Relaxed structures from a DFT study of Te on Si's site at the extrinsic stacking fault on (111) in SiC (F-43m)

They can include metastable forms and reference structures, such as a clean host or a free molecule. Learned potentials proposed many of the starting structures, and made any amorphous part.

A guest at one site (C120Si119Te), relaxed in r2SCAN:
240
Lattice="9.2414 -5.3355 0 0 10.671 0 0 0 25.1666" pbc="T T T"
Si 7.679 -2.606 0.003
Si 3.149 -0.017 0.007
Si 7.65 2.614 0.003
Si 1.561 2.733 0.007
Si 6.09 5.316 0.003
Si 1.583 7.951 0.003
C 4.624 -2.668 1.881
C 7.703 -2.668 1.882
C 3.087 0.001 1.884
C 6.164 -0.001 1.88
C 1.546 2.671 1.884
C 4.623 2.668 1.88
C 7.704 2.667 1.881
C 0.002 5.337 1.881
C 3.083 5.337 1.88
C 6.162 5.337 1.881
C 1.542 8.003 1.882
C 0.009 0.004 2.05
Si 6.16 -3.554 2.517
Si 4.634 -0.893 2.518
Si 7.704 -0.88 2.517
Si 3.089 1.782 2.518
Si 6.158 1.774 2.517
Si 4.616 4.444 2.517
Si 1.545 4.458 2.518
Si 0.003 7.11 2.517
Si 3.091 7.11 2.517
Si 1.595 -0.915 2.559
Si 0.006 1.837 2.559
Si 7.658 4.42 2.557
C 6.168 -3.555 4.399
C 1.555 -0.891 4.421
C 4.629 -0.888 4.401
C 7.709 -0.885 4.4
C 0.007 1.79 4.421
C 3.087 1.781 4.4
C 6.167 1.781 4.399
C 4.627 4.448 4.399
C 7.703 4.446 4.419
C 1.547 4.451 4.401
C 0.007 7.117 4.399
C 3.089 7.116 4.4
Si 7.704 -4.44 5.037
Si 3.098 -1.781 5.04
Si 6.17 -1.776 5.029
Si 1.553 0.895 5.037
Si 4.628 0.891 5.029
Si 7.708 0.893 5.028
Si 0.007 3.571 5.04
Si 3.087 3.56 5.029
Si 6.159 3.555 5.038
Si 1.548 6.229 5.029
Si 4.628 6.226 5.028
Si 0.008 8.89 5.037
C 7.709 -4.443 6.918
C 3.092 -1.777 6.921
C 6.17 -1.776 6.914
C 1.549 0.893 6.919
C 4.628 0.892 6.914
C 7.709 0.893 6.914
C 0.008 3.564 6.921
C 3.088 3.56 6.914
C 6.167 3.559 6.919
C 1.548 6.229 6.914
C 4.629 6.228 6.914
C 0.008 8.895 6.918
Si 4.631 -2.666 7.543
Si 7.709 -2.663 7.543
Si 0.008 0.003 7.542
Si 3.09 0.003 7.543
Si 6.169 0.003 7.54
Si 1.548 2.673 7.543
Si 4.626 2.67 7.542
Si 7.708 2.67 7.542
Si 0.008 5.342 7.543
Si 3.088 5.339 7.54
Si 6.168 5.338 7.542
Si 1.549 8.006 7.543
C 4.629 -2.666 9.428
C 7.708 -2.665 9.428
C 0.007 0.003 9.428
C 3.088 0.003 9.428
C 6.168 0.003 9.426
C 1.547 2.671 9.428
C 4.627 2.67 9.428
C 7.708 2.67 9.428
C 0.007 5.34 9.428
C 3.087 5.338 9.426
C 6.167 5.338 9.428
C 1.547 8.006 9.428
Si 6.168 -3.555 10.058
Si 1.547 -0.887 10.057
Si 4.628 -0.887 10.057
Si 7.707 -0.886 10.057
Si 0.006 1.781 10.057
Si 3.087 1.781 10.058
Si 6.167 1.781 10.057
Si 1.547 4.449 10.057
Si 4.627 4.448 10.057
Si 7.707 4.449 10.057
Si 0.006 7.117 10.058
Si 3.087 7.116 10.057
C 1.544 -0.888 11.95
C 4.625 -0.888 11.95
C 7.705 -0.888 11.95
C 0.004 1.78 11.95
C 3.084 1.78 11.95
C 6.165 1.779 11.95
C 1.544 4.448 11.95
C 4.625 4.447 11.95
C 7.705 4.447 11.95
C 3.085 7.115 11.95
C 6.165 -3.556 11.95
C 0.004 7.115 11.95
Si 4.624 -2.667 12.572
Si 7.705 -2.667 12.572
Si 0.004 0.001 12.572
Si 3.084 0.001 12.572
Si 6.164 0.001 12.572
Si 1.544 2.669 12.572
Si 4.624 2.668 12.572
Si 7.705 2.668 12.572
Si 0.004 5.336 12.572
Si 3.084 5.336 12.572
Si 6.164 5.336 12.572
Si 1.544 8.004 12.572
C 4.621 -2.669 14.459
C 7.702 -2.669 14.459
C 0.001 -0.001 14.459
C 3.081 -0.001 14.459
C 6.162 -0.001 14.459
C 1.541 2.667 14.459
C 4.621 2.667 14.459
C 7.702 2.667 14.459
C 0.001 5.334 14.459
C 3.081 5.335 14.459
C 6.161 5.335 14.459
C 1.541 8.002 14.459
Si 3.08 -1.779 15.088
Si 6.161 -1.78 15.089
Si 1.541 0.888 15.088
Si 4.621 0.888 15.089
Si 7.701 0.888 15.089
Si 0 3.555 15.088
Si 3.081 3.556 15.089
Si 6.161 3.556 15.088
Si 1.54 6.223 15.089
Si 4.621 6.224 15.089
Si 7.701 6.224 15.088
Si 0 8.891 15.088
C 6.158 -1.781 16.982
C 9.239 -1.783 16.98
C 1.538 0.886 16.981
C 4.618 0.887 16.982
C 7.698 0.886 16.982
C 3.078 3.554 16.982
C 6.159 3.555 16.98
C 9.239 3.554 16.981
C 1.537 6.221 16.982
C 4.617 6.222 16.982
C 7.698 6.222 16.981
C 3.077 8.89 16.98
Si 7.698 -2.671 17.603
Si 3.078 -0.003 17.604
Si 6.158 -0.003 17.606
Si 9.238 -0.005 17.603
Si 1.538 2.665 17.604
Si 4.619 2.666 17.604
Si 7.698 2.664 17.603
Si 3.077 5.333 17.606
Si 6.157 5.333 17.603
Si 9.238 5.332 17.603
Si 1.537 8 17.603
Si 4.616 8.001 17.603
C 7.695 -2.672 19.492
C 3.076 -0.003 19.493
C 6.156 -0.005 19.494
C 9.236 -0.01 19.489
C 1.537 2.663 19.493
C 4.62 2.666 19.49
C 7.697 2.662 19.491
C 3.075 5.331 19.494
C 6.155 5.333 19.491
C 9.236 5.331 19.492
C 1.534 7.998 19.492
C 4.611 8.002 19.489
Si 9.236 -3.56 20.11
Si 4.615 -0.892 20.119
Si 7.695 -0.895 20.119
Si 3.083 1.778 20.109
Si 6.157 1.774 20.119
Si 9.236 1.765 20.107
Si 1.536 4.441 20.119
Si 4.616 4.444 20.119
Si 7.694 4.441 20.108
Si 3.074 7.11 20.119
Si 6.148 7.114 20.107
Si 1.537 9.777 20.11
C 9.236 -3.561 22.01
C 4.613 -0.891 22.009
C 7.695 -0.898 22.009
C 3.091 1.783 21.998
C 6.159 1.774 22.008
C 9.236 1.756 21.994
C 1.536 4.439 22.009
C 4.617 4.445 22.008
C 7.693 4.44 22.006
C 3.071 7.111 22.009
C 6.139 7.118 21.994
C 1.535 9.777 22.01
Si 6.152 -1.777 22.632
Si 9.237 -1.777 22.635
Si 1.558 0.898 22.574
Si 4.624 0.886 22.634
Si 7.693 0.878 22.633
Si 6.15 3.549 22.634
Si 9.235 3.527 22.569
Si 3.08 3.56 22.634
Si 1.538 6.214 22.632
Si 4.608 6.222 22.633
Si 7.673 6.232 22.569
Si 3.08 8.886 22.635
C 6.143 -1.772 24.523
C 9.239 -1.785 24.527
C 4.637 0.893 24.525
C 7.695 0.866 24.524
C 1.677 0.967 24.48
C 9.232 3.397 24.469
C 3.093 3.568 24.525
C 6.157 3.554 24.525
C 1.538 6.204 24.523
C 4.599 6.23 24.524
C 7.559 6.294 24.469
C 3.075 8.891 24.527
Si 6.16 -0.004 25.162
Si 9.239 -0.003 25.164
Si 4.618 2.665 25.163
Si 3.077 5.335 25.162
Te 9.239 5.333 25.162
Si 4.618 8.001 25.164
